Relaxed point defects in Na2PSe3 (P-1)

Each is one defect in a periodic cell, named by the atoms that it adds and removes. Nearby atoms may have rearranged, and its site needn't be the most stable one. Unless it was free, the lattice is the bulk crystal's, which may come from another functional.

Na in place of one P atom (Na17P7Se24, charge -4), relaxed in r2SCAN+rVV10:
48
Lattice="-1.9241 7.8806 -6.679 -9.4842 -1.8243 6.6776 -1.4612 10.2896 6.679" pbc="T T T"
Na -4.475 7.784 -3.067
Se -6.402 6.169 -2.01
Se -2.01 4.222 -1.658
Se -1.995 7.868 -1.495
Se -5.915 10.387 -1.438
P -10.387 6.072 -0.39
P -2.478 6.007 -0.305
P -6.192 12.188 -0.258
Na -3.886 2.34 -0.054
Na -7.311 8.161 -0.075
Na -3.483 14.294 -0.067
Na -5.076 5.998 0.342
Na -3.671 9.681 0.338
Se -9.129 6.089 1.395
Se -8.674 10.285 1.506
Se -4.804 16.374 1.511
Se -1.336 1.797 1.618
Se -1.118 5.998 1.558
Se -5.044 12.373 1.609
Se -5.464 3.723 1.748
Se -5.164 8.109 2.08
Na -3.131 4.419 2.977
Na -10.432 4.275 3.2
Na -6.364 10.233 3.249
Na -6.296 5.881 3.298
Na -10.165 12.01 3.338
Na -2.476 12.19 3.408
Se -7.985 8.435 5.041
Se -7.834 12.032 5.033
Se -11.708 14.571 5.029
Se -8.167 0.018 5.138
Se -4.067 6.1 5.163
Se -11.569 10.26 5.206
Se -3.808 10.255 5.198
Se -7.681 4.268 5.279
P -8.144 10.236 6.262
Na -8.944 14.33 6.487
Na -5.445 8.134 6.679
Na -9.274 2.074 6.799
Na -9.159 6.366 6.795
P -10.302 10.313 6.99
P -2.595 10.325 7.022
P -6.463 4.274 7.086
Se -6.942 10.184 8.061
Se -10.608 8.525 8.235
Se -10.472 12.128 8.186
Se -6.642 6.033 8.403
Na -8.255 8.508 9.946

Na in place of one P atom (Na17P7Se24, charge -3, atomic moments summing to 0.6 μB), relaxed in r2SCAN+rVV10:
48
Lattice="-1.9241 7.8806 -6.679 -9.4842 -1.8243 6.6776 -1.4612 10.2896 6.679" pbc="T T T"
Na -4.404 7.769 -3.042
Se -6.381 6.051 -2.196
Se -1.935 4.278 -1.655
Se -5.923 10.364 -1.477
Se -1.973 7.91 -1.418
P -10.39 6.083 -0.446
Na -3.758 2.382 -0.25
P -2.453 6.024 -0.278
Na -7.338 8.09 -0.188
P -6.211 12.14 -0.249
Na -3.52 14.298 -0.162
Na -5.088 5.857 0.128
Na -3.695 9.598 0.395
Se -9.07 6.049 1.3
Se -8.651 10.214 1.517
Se -4.724 16.383 1.522
Se -1.328 1.799 1.635
Se -1.165 6.002 1.625
Se -5.006 12.227 1.579
Se -5.478 3.611 1.662
Se -8.508 13.849 1.838
Se -5.269 7.844 1.966
Na -3.136 4.424 3.036
Na -10.395 4.372 3.225
Na -6.339 10.027 3.253
Na -10.19 11.963 3.31
Na -6.393 5.749 3.361
Na -2.468 12.25 3.412
Se -7.818 12.05 4.931
Se -11.782 14.63 4.909
Se -8.173 0.068 5.142
Se -4.15 6.085 5.213
Se -11.546 10.227 5.165
Se -3.839 10.298 5.242
Se -7.801 8.477 5.344
Se -7.753 4.285 5.39
P -8.132 10.396 6.321
Na -9.07 14.291 6.31
Na -9.272 2.074 6.874
Na -9.159 6.38 6.933
Na -5.404 8.195 6.992
P -2.575 10.339 7.028
P -10.323 10.381 6.962
P -6.452 4.232 7.15
Se -10.576 12.22 8.108
Se -10.595 8.612 8.238
Se -6.985 10.669 8.171
Na -8.274 8.661 9.893

Na in place of one Se atom (Na17P8Se23, charge +3), relaxed in r2SCAN+rVV10:
48
Lattice="-1.9241 7.8806 -6.679 -9.4842 -1.8243 6.6776 -1.4612 10.2896 6.679" pbc="T T T"
Na -4.521 8.151 -3.067
Se -2.413 4.398 -1.689
Se -5.954 6.142 -1.567
Se -6.08 10.28 -1.471
Se -2.227 7.995 -1.318
P -10.415 6.028 -0.368
P -2.618 6.073 -0.303
P -6.258 12.103 -0.284
Na -7.502 8.174 -0.032
Na -3.653 14.393 0.209
P -4.829 6.053 0.307
Na -3.716 9.87 0.327
Se -5.209 4.159 1.342
Se -9.106 5.976 1.425
Se -1.328 1.971 1.502
Se -8.823 10.317 1.53
Se -1.461 5.982 1.558
Se -5.061 12.151 1.557
Se -5.044 7.73 1.695
Se -4.906 16.53 1.71
Na -3.032 4.136 3.15
Na -10.252 8.036 3.065
Na -6.417 10.13 3.126
Na -10.315 12.254 3.217
Na -10.485 4.372 3.351
Na -6.28 5.808 3.416
Na -2.476 12.191 3.532
Se -7.866 12.097 4.876
Se -8.073 -0.061 5.139
Se -7.99 8.422 5.085
Se -11.786 14.493 5.107
Se -3.976 5.995 5.164
Se -7.773 4.329 5.291
Se -3.887 10.297 5.284
P -8.174 10.343 6.061
Na -5.267 12.605 6.377
Na -9.093 14.257 6.503
Na -9.374 2.174 6.559
Na -5.321 8.061 6.694
Na -9.229 6.337 6.869
P -6.52 4.285 7.079
P -2.624 10.35 7.074
P -9.528 10.42 7.797
Se -7.201 10.458 8.178
Se -10.487 8.584 8.326
Se -10.449 12.273 8.272
Se -6.634 6.059 8.375
Na -8.123 8.236 10.118

Na in place of one Se atom (Na17P8Se23, charge -1), loosely relaxed in r2SCAN+rVV10:
48
Lattice="-1.9241 7.8806 -6.679 -9.4842 -1.8243 6.6776 -1.4612 10.2896 6.679" pbc="T T T"
Na -4.502 7.509 -3.34
Se -2.537 12.094 -2.724
Se -2.483 4.218 -1.611
Se -2.274 7.808 -1.565
Se -6.129 6.106 -1.526
Na -3.43 14.079 -0.687
Na -3.588 10.26 -0.527
P -6.485 12.217 -0.464
P -2.581 5.999 -0.264
P -10.348 6.165 -0.294
Na -3.745 2.161 -0.018
Na -7.457 8.295 -0.048
P -4.788 6.131 0.226
Se -5.085 12.23 1.223
Se -4.703 16.164 1.292
Se -5.2 4.302 1.388
Se -4.957 7.924 1.487
Se -9.162 6.136 1.585
Se -8.725 10.388 1.56
Se -1.374 1.664 1.69
Na -3.107 4.407 3.123
Na -10.475 4.003 3.152
Na -6.57 5.964 3.29
Na -6.372 10.483 3.253
Na -10.359 8.151 3.428
Na -2.4 12.367 3.522
Na -10.019 12.085 3.577
Se -4.507 2.563 4.955
Se -4.345 6.177 5.044
Se -11.422 14.763 5.048
Se -7.941 8.652 5.126
Se -3.715 10.277 5.109
Se -7.677 12.239 5.178
Se -8.192 0.206 5.389
Se -8.076 4.352 5.41
P -8.129 10.477 6.413
Na -9.369 6.658 6.749
Na -5.462 8.172 6.736
Na -9.127 14.254 6.744
P -2.58 10.226 6.983
P -6.661 4.359 7.083
P -10.285 10.813 7.117
Na -9.652 2.239 7.185
Se -10.812 8.837 8.065
Se -6.743 10.355 8.138
Se -6.87 6.113 8.375
Se -9.931 12.27 8.777
Na -8.566 9.02 9.872

Na in place of one Se atom (Na17P8Se23, charge -3), relaxed in r2SCAN+rVV10:
48
Lattice="-1.9241 7.8806 -6.679 -9.4842 -1.8243 6.6776 -1.4612 10.2896 6.679" pbc="T T T"
Na -4.638 7.944 -3.375
Se -2.607 4.366 -2.037
Se -5.999 10.414 -1.656
Se -6.206 6.158 -1.589
Se -2.322 7.954 -1.599
P -2.628 6.014 -0.488
P -6.305 12.165 -0.354
P -10.293 5.975 -0.303
Na -7.486 8.301 -0.034
Na -3.507 10.06 -0.021
Na -3.399 14.289 0.046
P -4.782 6.123 0.109
Se -1.373 1.847 1.298
Se -5.09 4.299 1.321
Se -4.864 7.869 1.446
Se -5.069 12.072 1.493
Se -4.765 16.407 1.485
Se -8.754 6.771 2.235
Na -10.548 8.875 2.994
Na -2.77 4.573 3.091
Na -6.784 10.321 3.102
Na -10.361 4.561 3.167
Na -6.252 5.972 3.43
Na -2.375 12.103 3.466
Na -10.012 12.577 3.652
Se -8.084 8.058 4.286
Se -11.693 14.536 4.947
Se -3.853 10.168 5.043
Se -8.064 -0.017 5.205
Se -7.627 4.056 5.212
Se -3.963 6.136 5.207
Se -7.74 12.049 5.21
Se -11.327 10.466 5.31
Na -9.617 2.161 6.293
P -7.971 10.185 6.443
Na -5.217 12.512 6.402
Na -9.25 6.122 6.669
Na -5.492 8.224 6.659
Na -9.175 14.267 6.723
P -2.555 10.256 6.839
P -6.478 4.055 7.134
P -10.116 10.355 7.148
Se -6.667 6.049 8.168
Se -10.498 8.484 8.258
Se -6.802 10.466 8.336
Se -10.423 12.146 8.436
Se -9.801 3.415 8.715
Na -8.212 8.531 9.968

Na in place of one Se atom (Na17P8Se23, charge +2, atomic moments summing to 0.5 μB), relaxed in r2SCAN+rVV10:
48
Lattice="-1.9241 7.8806 -6.679 -9.4842 -1.8243 6.6776 -1.4612 10.2896 6.679" pbc="T T T"
Na -4.596 7.948 -3.22
Se -2.429 4.292 -1.669
Se -6.155 10.343 -1.561
Se -5.96 6.044 -1.536
Se -2.29 7.898 -1.467
P -2.598 6.032 -0.357
P -6.249 12.172 -0.368
P -10.273 6.155 -0.302
Na -7.347 8.142 -0.053
Na -3.456 14.34 -0.06
Na -3.661 9.984 0.093
P -4.784 6.043 0.309
Se -5.12 4.196 1.432
Se -1.395 6.017 1.485
Se -9.034 6.086 1.532
Se -5.112 12.197 1.495
Se -4.765 16.443 1.543
Se -1.284 1.896 1.59
Se -4.956 7.804 1.609
Na -10.468 4.224 3.248
Na -2.847 4.19 3.198
Na -6.268 10.163 3.232
Na -6.296 5.928 3.403
Na -10.316 8.04 3.428
Na -2.233 12.191 3.435
Na -10.347 12.383 3.541
Se -7.799 11.969 4.899
Se -7.841 8.365 5.026
Se -3.97 6.074 5.099
Se -11.497 10.217 5.101
Se -11.551 14.714 5.068
Se -7.79 4.199 5.236
Se -3.66 10.36 5.186
Se -7.97 0.148 5.298
P -8.09 10.236 6.205
Na -5.296 12.459 6.488
Na -9.525 2.14 6.622
Na -9.008 14.174 6.567
Na -9.265 6.338 6.748
Na -5.28 8.166 6.671
P -10.247 10.259 6.937
P -6.491 4.373 6.967
P -2.508 10.36 7.036
Se -6.841 10.313 7.988
Se -10.422 12.093 8.1
Se -10.582 8.499 8.178
Se -6.745 6.021 8.347
Na -8.269 8.718 9.922

P in place of one Na atom (Na15P9Se24, charge +2), loosely relaxed in r2SCAN+rVV10:
48
Lattice="-1.9241 7.8806 -6.679 -9.4842 -1.8243 6.6776 -1.4612 10.2896 6.679" pbc="T T T"
Na -4.488 7.972 -3.236
Se -2.338 4.353 -1.605
Se -6.269 10.443 -1.626
Se -5.876 6.145 -1.531
Se -1.985 7.99 -1.537
P -2.486 6.147 -0.394
P -6.397 12.219 -0.369
P -10.292 6.026 -0.32
Na -3.759 2.118 -0.119
Na -7.462 8.208 -0.067
Na -3.706 10.027 0.004
Na -3.498 14.267 -0.022
P -4.678 6.162 0.289
Se -4.935 4.299 1.413
Se -1.231 6.307 1.421
Se -8.908 10.349 1.445
Se -9.043 6.062 1.483
Se -5.265 12.24 1.496
Se -1.286 1.805 1.565
Se -4.886 7.911 1.589
Se -4.79 16.363 1.586
Na -10.437 4.186 3.143
Na -6.469 10.119 3.064
Na -2.747 4.388 3.284
Na -6.349 5.978 3.284
Na -10.156 12.048 3.51
Na -2.383 11.957 3.491
Se -7.731 11.812 5.075
Se -11.527 14.517 5.125
Se -8.079 -0.033 5.174
Se -4.139 6.155 5.155
Se -8.123 8.206 5.221
Se -11.515 10.155 5.216
Se -3.76 10.192 5.227
Se -8.013 4.565 5.261
P -8.14 10.142 6.405
Na -9.449 2.048 6.696
P -9.234 6.441 6.667
Na -8.997 14.123 6.719
Na -5.353 8.154 6.813
P -6.659 4.301 7.018
P -10.297 10.191 7.023
P -2.529 10.269 7.047
Se -7.122 6.12 8.229
Se -10.488 8.269 8.154
Se -6.903 10.232 8.177
Se -10.508 11.911 8.324
Na -8.214 8.501 10.064

P in place of one Na atom (Na15P9Se24, charge -2), loosely relaxed in r2SCAN+rVV10:
48
Lattice="-1.9241 7.8806 -6.679 -9.4842 -1.8243 6.6776 -1.4612 10.2896 6.679" pbc="T T T"
Na -4.719 7.846 -3.364
Se -2.371 4.319 -1.717
Se -2.358 7.916 -1.56
Se -6.018 6.072 -1.45
Se -6.048 10.285 -1.456
P -2.611 6.066 -0.411
P -10.38 5.897 -0.337
P -6.221 12.109 -0.261
Na -3.42 14.285 -0.066
Na -7.531 8.075 0.185
Na -3.575 9.958 0.15
P -4.753 6.016 0.354
Se -4.981 4.141 1.411
Se -1.328 6.081 1.37
Se -4.895 16.35 1.411
Se -1.35 1.738 1.47
Se -8.9 10.384 1.49
Se -5.099 12.088 1.627
Se -4.911 7.754 1.663
Se -8.481 5.867 2.072
Na -10.594 4.385 3.119
Na -2.829 4.309 3.263
Na -6.621 10.261 3.333
P -6.786 6.084 3.532
Na -2.312 12.048 3.478
Na -10.122 12.239 3.502
Se -7.478 7.901 4.648
Se -11.732 14.517 4.843
Se -7.608 4.227 5.072
Se -3.928 10.252 5.062
Se -8.077 -0.061 5.246
Se -11.422 10.265 5.232
Se -7.829 12.141 5.202
Se -3.973 6.019 5.255
Na -9.235 6.522 6.443
P -8.076 10.296 6.448
Na -5.264 12.427 6.489
Na -9.465 2.02 6.68
Na -5.505 8.248 6.677
P -2.617 10.253 6.839
Na -9.148 14.209 6.759
P -6.493 4.299 7.018
P -10.221 10.411 7.091
Se -6.8 6.092 8.224
Se -10.519 8.528 8.211
Se -6.911 10.569 8.355
Se -10.62 12.171 8.363
Na -8.242 8.589 9.98

P in place of one Na atom (Na15P9Se24, charge +1, atomic moments summing to 0.6 μB), loosely relaxed in r2SCAN+rVV10:
48
Lattice="-1.9241 7.8806 -6.679 -9.4842 -1.8243 6.6776 -1.4612 10.2896 6.679" pbc="T T T"
Na -4.537 7.923 -3.223
Se -6.062 10.325 -1.767
Se -2.326 4.303 -1.625
Se -5.937 6.007 -1.582
Se -2.174 7.922 -1.597
P -2.538 6.121 -0.431
P -6.277 12.053 -0.446
P -10.331 6.049 -0.308
Na -7.433 8.182 -0.183
Na -3.597 9.938 -0.026
Na -3.496 14.277 -0.01
P -4.73 6.083 0.243
Se -5.011 4.245 1.404
Se -1.323 6.237 1.417
Se -8.801 10.244 1.41
Se -5.133 12.065 1.433
Se -9.065 6.112 1.481
Se -4.972 7.857 1.509
Se -1.335 1.804 1.566
Se -4.794 16.368 1.562
Na -6.447 10.095 3.118
Na -10.456 4.237 3.172
Na -2.742 4.373 3.192
Na -6.3 5.968 3.314
Na -10.15 11.956 3.404
Na -2.447 12.076 3.481
Se -7.758 11.863 5.067
Se -11.572 14.566 5.119
Se -8.146 0.006 5.196
Se -4.075 6.063 5.164
Se -11.506 10.241 5.235
Se -3.785 10.189 5.208
Se -8.036 8.268 5.331
Se -7.907 4.602 5.378
P -8.142 10.231 6.456
Na -5.225 12.416 6.539
Na -9.435 2.096 6.738
Na -9.05 14.165 6.656
P -8.974 6.458 6.846
Na -5.386 8.085 6.877
P -6.452 4.223 7.038
P -2.567 10.287 7.034
P -10.318 10.282 7.067
Se -10.581 8.427 8.222
Se -6.893 10.365 8.211
Se -10.491 12.054 8.319
Se -7.363 6.339 8.443
Na -8.283 8.605 10.06

P in place of one Na atom (Na15P9Se24, charge -1, atomic moments summing to 0.6 μB), loosely relaxed in r2SCAN+rVV10:
48
Lattice="-1.9241 7.8806 -6.679 -9.4842 -1.8243 6.6776 -1.4612 10.2896 6.679" pbc="T T T"
Na -4.666 7.783 -3.338
Se -2.391 4.307 -1.68
Se -2.345 7.898 -1.538
Se -6.063 10.276 -1.475
Se -6.024 6.064 -1.404
P -10.354 5.931 -0.353
P -2.622 6.057 -0.374
P -6.205 12.117 -0.308
Na -3.439 14.275 -0.135
Na -7.518 8.099 0.144
Na -3.602 9.947 0.134
P -4.762 6.032 0.409
Se -1.328 6.066 1.4
Se -8.884 10.402 1.449
Se -4.836 16.329 1.388
Se -1.32 1.718 1.509
Se -5.027 4.173 1.502
Se -5.087 12.138 1.579
Se -4.899 7.782 1.694
Se -8.508 5.88 2.112
Na -2.767 4.23 3.243
Na -10.622 4.346 3.161
Na -6.564 10.248 3.259
Na -2.313 12.059 3.473
Na -10.127 12.227 3.47
P -7.001 6.171 3.686
Se -11.71 14.539 4.846
Se -7.537 8.071 4.867
Se -7.612 4.287 5.066
Se -4.017 5.996 5.141
Se -3.908 10.283 5.086
Se -8.081 -0.036 5.212
Se -11.428 10.253 5.179
Se -7.806 12.123 5.161
P -8.103 10.304 6.378
Na -9.276 6.466 6.534
Na -5.255 12.45 6.534
Na -9.492 1.998 6.696
Na -5.384 8.194 6.665
Na -9.136 14.22 6.748
P -2.584 10.26 6.848
P -6.457 4.335 7.029
P -10.258 10.372 7.041
Se -6.773 6.109 8.232
Se -10.535 8.526 8.199
Se -6.888 10.436 8.222
Se -10.598 12.145 8.294
Na -8.264 8.581 9.962

P in place of one Se atom (Na16P9Se23, charge +1), relaxed in r2SCAN+rVV10:
48
Lattice="-1.9241 7.8806 -6.679 -9.4842 -1.8243 6.6776 -1.4612 10.2896 6.679" pbc="T T T"
Na -4.66 7.838 -3.329
Se -6.105 10.399 -1.667
Se -2.295 7.836 -1.593
Se -2.497 4.206 -1.478
Se -6.007 6.044 -1.452
P -6.306 12.14 -0.352
P -10.173 5.942 -0.343
P -2.646 6.073 -0.336
Na -7.437 8.259 -0.104
Na -3.611 9.993 -0.065
Na -3.41 14.147 -0.078
Na -4.259 2.361 0.146
P -4.813 6.15 0.381
P -4.192 17.978 0.566
P -1.554 1.704 0.998
Se -8.846 10.288 1.435
Se -9.033 5.989 1.521
Se -1.39 6.128 1.458
Se -4.973 7.995 1.545
Se -5.097 12.118 1.477
Se -4.687 16.167 1.614
Se -5.186 4.433 1.688
Na -6.57 10.26 3.138
Na -2.771 4.389 3.285
Na -10.368 4.092 3.363
Na -10.119 12.05 3.371
Na -2.294 12.055 3.379
Na -6.378 6.286 3.512
Se -7.733 4.26 5.123
Se -7.819 8.448 5.087
Se -11.447 10.196 5.131
Se -7.8 12.034 5.093
Se -11.513 14.462 5.073
Se -8.025 -0.116 5.171
Se -4.043 6.122 5.216
Se -3.724 10.833 5.685
P -8.086 10.234 6.313
Na -9.374 2.121 6.642
Na -9.267 6.359 6.583
Na -9.02 14.146 6.73
Na -5.403 8.123 6.849
P -6.57 4.249 6.983
P -10.264 10.229 6.981
Se -10.606 8.412 8.15
Se -6.914 10.305 8.17
Se -10.444 12.026 8.221
Se -6.79 5.997 8.283
Na -8.276 8.401 9.868

P in place of one Se atom (Na16P9Se23, charge +3), loosely relaxed in r2SCAN+rVV10:
48
Lattice="-1.9241 7.8806 -6.679 -9.4842 -1.8243 6.6776 -1.4612 10.2896 6.679" pbc="T T T"
Na -4.626 7.458 -3.155
Se -5.903 10.379 -1.589
Se -2.239 7.689 -1.515
Se -2.283 4.09 -1.422
Se -5.969 5.848 -1.31
P -6.233 12.199 -0.467
P -10.183 5.948 -0.351
P -2.535 5.918 -0.267
Na -7.359 8.167 -0.095
Na -3.515 9.81 0.001
Na -3.86 2.064 0.095
P -3.485 14.186 0.15
Na -7.565 3.855 0.321
P -4.703 5.946 0.466
Se -4.736 12.439 1.263
Se -4.423 15.941 1.398
Se -9.124 6.041 1.534
Se -1.225 6.002 1.536
Se -8.514 10.259 1.531
Se -1.4 1.308 1.644
Se -4.925 7.826 1.62
Se -5.031 4.205 1.731
Na -2.449 8.069 3.238
Na -2.68 4.278 3.282
Na -6.486 6.124 3.443
Na -9.958 11.922 3.412
Na -10.246 4.094 3.462
Na -6.44 10.509 3.484
Na -2.332 11.977 3.55
Se -7.963 -0.142 5.138
Se -4.109 6.186 5.116
Se -7.991 8.581 5.108
Se -7.638 4.135 5.246
Se -3.715 9.973 5.152
Se -11.467 14.367 5.162
Se -7.877 12.173 5.326
P -8.213 10.317 6.445
Na -9.165 6.339 6.635
Na -5.574 8.158 6.761
P -10.436 10.14 6.819
Na -9.228 1.898 6.86
P -2.41 10.048 6.906
P -6.433 4.229 7.057
Se -11.004 12.008 8.125
Se -10.576 8.419 8.21
Se -6.643 5.972 8.343
Se -6.993 10.337 8.266
Na -8.189 8.301 9.882

P in place of one Se atom (Na16P9Se23, charge -3), relaxed in r2SCAN+rVV10:
48
Lattice="-1.9241 7.8806 -6.679 -9.4842 -1.8243 6.6776 -1.4612 10.2896 6.679" pbc="T T T"
Na -4.685 7.763 -3.173
Se -6.089 10.363 -1.618
Se -2.311 7.882 -1.512
Se -2.304 4.269 -1.435
Se -5.983 5.996 -1.386
P -6.383 12.14 -0.358
P -2.558 6.101 -0.263
Na -3.468 14.495 -0.228
Na -3.897 2.21 0.004
Na -7.566 8.217 0.004
Na -3.663 10.014 -0.021
P -4.748 6.104 0.41
P -1.049 0.363 0.484
Se -9.042 5.894 1.429
Se -5.045 12.215 1.406
P -8.788 10.301 1.512
Se -4.833 16.53 1.5
Se -5.047 4.318 1.626
Se -1.375 6.255 1.563
Se -4.977 7.918 1.62
Se -1.876 1.993 1.983
Na -10.553 4.267 3.23
Na -6.487 10.422 3.187
Na -2.688 4.329 3.328
Na -10.032 12.07 3.288
Na -6.534 6.09 3.399
Na -2.253 11.98 3.479
Se -11.042 14.236 4.833
Se -7.878 8.497 5.037
Se -7.926 -0.253 5.071
Se -4.122 6.082 5.111
Se -11.461 10.17 5.097
Se -7.8 4.199 5.162
Se -7.804 12.093 5.168
Se -3.861 10.5 5.279
P -11.782 16 6.183
P -8.115 10.26 6.309
Na -9.197 6.343 6.573
Na -5.313 8.24 6.659
Na -8.991 14.133 6.826
Na -9.348 1.76 6.945
P -10.314 10.245 6.953
P -6.621 4.103 7.076
Se -10.607 8.41 8.116
Se -6.738 6.073 8.152
Se -6.943 10.316 8.152
Se -10.571 12.022 8.208
Na -8.201 8.297 9.764

P in place of one Se atom (Na16P9Se23, charge +2, atomic moments summing to 0.6 μB), loosely relaxed in r2SCAN+rVV10:
48
Lattice="-1.9241 7.8806 -6.679 -9.4842 -1.8243 6.6776 -1.4612 10.2896 6.679" pbc="T T T"
Na -4.491 7.493 -3.315
Se -5.969 10.273 -1.637
Se -2.208 7.714 -1.53
Se -2.275 4.129 -1.379
Se -5.928 5.952 -1.385
P -6.237 12.088 -0.492
P -10.321 5.993 -0.292
P -2.526 5.967 -0.25
Na -7.413 8.14 -0.062
Na -3.532 9.773 -0.013
Na -3.824 2.088 0.114
Na -7.61 3.921 0.216
P -3.46 14.018 0.226
P -4.712 6 0.428
Se -4.778 12.224 1.264
Se -4.459 15.861 1.299
Se -9.149 6.036 1.547
Se -1.282 6.098 1.588
Se -4.96 7.842 1.642
Se -8.537 10.249 1.575
Se -1.284 1.678 1.717
Se -5.075 4.238 1.654
Na -2.687 4.151 3.195
Na -10.377 4.068 3.346
Na -2.546 8.152 3.379
Na -9.965 11.982 3.428
Na -6.501 6.072 3.451
Na -6.382 10.539 3.477
Na -2.291 11.979 3.528
Se -4.092 6.049 5.065
Se -7.87 8.544 5.099
Se -7.997 -0.113 5.179
Se -3.789 10.22 5.202
Se -11.575 14.418 5.193
Se -7.671 4.092 5.262
Se -7.858 12.134 5.358
P -8.137 10.253 6.46
Na -9.121 6.327 6.618
Na -5.393 8.119 6.738
P -10.356 10.061 6.814
Na -9.237 1.962 6.878
P -6.428 4.187 7.052
P -2.552 10.227 7.065
Se -10.938 11.923 8.101
Se -10.538 8.342 8.206
Se -6.602 5.961 8.304
Se -6.91 10.262 8.28
Na -8.21 8.308 9.953

Se in place of one Na atom (Na15P8Se25, charge +1), loosely relaxed in r2SCAN+rVV10:
48
Lattice="-1.9241 7.8806 -6.679 -9.4842 -1.8243 6.6776 -1.4612 10.2896 6.679" pbc="T T T"
Na -4.598 7.642 -3.313
Se -2.265 4.245 -1.627
Se -6.165 10.251 -1.54
Se -6.017 5.993 -1.386
Se -2.397 7.833 -1.44
P -2.566 5.967 -0.315
P -10.277 6.06 -0.341
P -6.466 12.026 -0.346
Na -3.321 14.341 -0.194
Na -3.582 10.101 -0.021
Na -7.519 8.132 0.107
Na -7.646 3.919 0.177
P -4.723 5.741 0.337
Se -5.097 12.344 1.302
Se -4.967 3.91 1.408
Se -4.771 16.251 1.389
Se -1.382 6.032 1.517
Se -9.127 6.085 1.528
Se -1.372 1.677 1.561
Se -8.842 10.318 1.588
Se -5.04 7.515 1.866
Na -10.552 4.296 3.229
Na -2.766 4.152 3.257
Na -6.481 10.536 3.284
Se -6.101 6.206 3.544
Na -2.274 12.079 3.476
Na -10.133 12.18 3.451
Se -11.463 14.612 5.036
Se -7.77 8.654 5.11
Se -3.693 10.15 5.082
Se -11.474 10.282 5.135
Se -8.02 0.023 5.204
Se -7.767 4.246 5.189
Se -4.308 6.09 5.15
Se -7.841 12.241 5.164
P -8.12 10.418 6.343
Na -5.164 12.316 6.413
Na -9.25 6.497 6.511
Na -9.412 1.988 6.821
Na -5.482 8.287 6.807
P -2.533 10.233 6.949
P -10.297 10.343 7.006
P -6.671 4.247 7.075
Se -10.603 8.498 8.153
Se -6.923 10.486 8.191
Se -6.81 6.05 8.278
Se -10.577 12.101 8.278
Na -8.292 8.585 9.872

Se in place of one Na atom (Na15P8Se25, charge +3), loosely relaxed in r2SCAN+rVV10:
48
Lattice="-1.9241 7.8806 -6.679 -9.4842 -1.8243 6.6776 -1.4612 10.2896 6.679" pbc="T T T"
Na -4.615 8.006 -3.305
Se -2.326 4.339 -1.615
Se -2.014 7.986 -1.571
Se -6.283 10.416 -1.605
Se -5.874 6.143 -1.543
P -2.524 6.125 -0.426
P -6.381 12.214 -0.377
P -10.292 6.026 -0.307
Na -3.738 2.107 -0.099
Na -7.468 8.192 -0.032
Na -3.738 10.033 0.026
Na -3.526 14.287 -0.039
P -4.699 6.152 0.285
Se -4.927 4.286 1.4
Se -1.244 6.347 1.391
Se -9.036 6.055 1.493
Se -8.883 10.351 1.499
Se -5.255 12.271 1.491
Se -1.266 1.812 1.592
Se -4.869 7.887 1.596
Se -4.811 16.378 1.596
Na -10.444 4.165 3.099
Na -6.381 10.143 3.074
Na -2.76 4.306 3.296
Na -6.37 5.961 3.26
Na -10.153 12.069 3.549
Na -2.411 12.049 3.56
Se -4.15 6.129 5.117
Se -7.707 11.826 5.081
Se -11.537 14.522 5.125
Se -8.072 -0.031 5.192
Se -8.122 8.276 5.159
Se -11.51 10.121 5.205
Se -3.748 10.205 5.23
Se -7.988 4.49 5.264
P -8.128 10.169 6.411
Na -9.422 2.03 6.718
Se -9.273 6.436 6.663
Na -9.004 14.144 6.707
Na -5.323 8.163 6.759
P -6.624 4.266 7.034
P -10.297 10.205 7
P -2.529 10.28 7.057
Se -7.083 6.122 8.22
Se -10.487 8.294 8.185
Se -6.905 10.201 8.182
Se -10.517 11.896 8.318
Na -8.185 8.509 10.118

Se in place of one Na atom (Na15P8Se25, charge -1), loosely relaxed in r2SCAN+rVV10:
48
Lattice="-1.9241 7.8806 -6.679 -9.4842 -1.8243 6.6776 -1.4612 10.2896 6.679" pbc="T T T"
Na -4.61 7.913 -3.336
Se -2.335 4.371 -1.719
Se -5.962 6.061 -1.56
Se -2.432 7.961 -1.446
Se -5.761 10.298 -1.376
P -10.326 6.102 -0.532
P -2.664 6.071 -0.375
Na -3.733 2.234 -0.233
P -6.13 12.085 -0.173
Na -7.407 8.128 -0.06
Na -3.411 14.336 -0.142
P -4.827 6.004 0.351
Na -3.505 9.896 0.399
Se -9.073 5.999 1.246
Se -5.175 4.126 1.374
Se -1.415 6.053 1.442
Se -4.721 16.417 1.446
Se -1.304 1.822 1.487
Se -8.713 10.123 1.567
Se -5.008 7.697 1.686
Se -5.028 12.155 1.726
Na -3.081 4.402 3.232
Na -10.46 4.548 3.27
Na -6.399 10.086 3.311
Na -10.123 11.951 3.388
Na -2.382 12.21 3.361
Se -7.92 5.605 4.158
Se -11.635 14.641 4.821
Se -7.747 12.141 5.017
Se -8.09 0.109 5.072
Se -7.395 3.609 5.125
Se -3.774 10.297 5.095
Se -4.102 6.005 5.309
Se -7.767 8.518 5.284
Se -11.46 10.211 5.259
P -8.016 10.413 6.34
Na -9.109 14.213 6.523
Na -9.36 6.426 6.561
Na -9.427 2.093 6.738
Na -5.373 8.156 6.815
P -2.53 10.337 6.902
P -10.185 10.386 7.034
P -6.387 4.059 7.11
Se -6.918 5.881 8.154
Se -6.795 10.559 8.175
Se -10.472 12.211 8.202
Se -10.398 8.586 8.275
Na -8.072 8.672 9.959
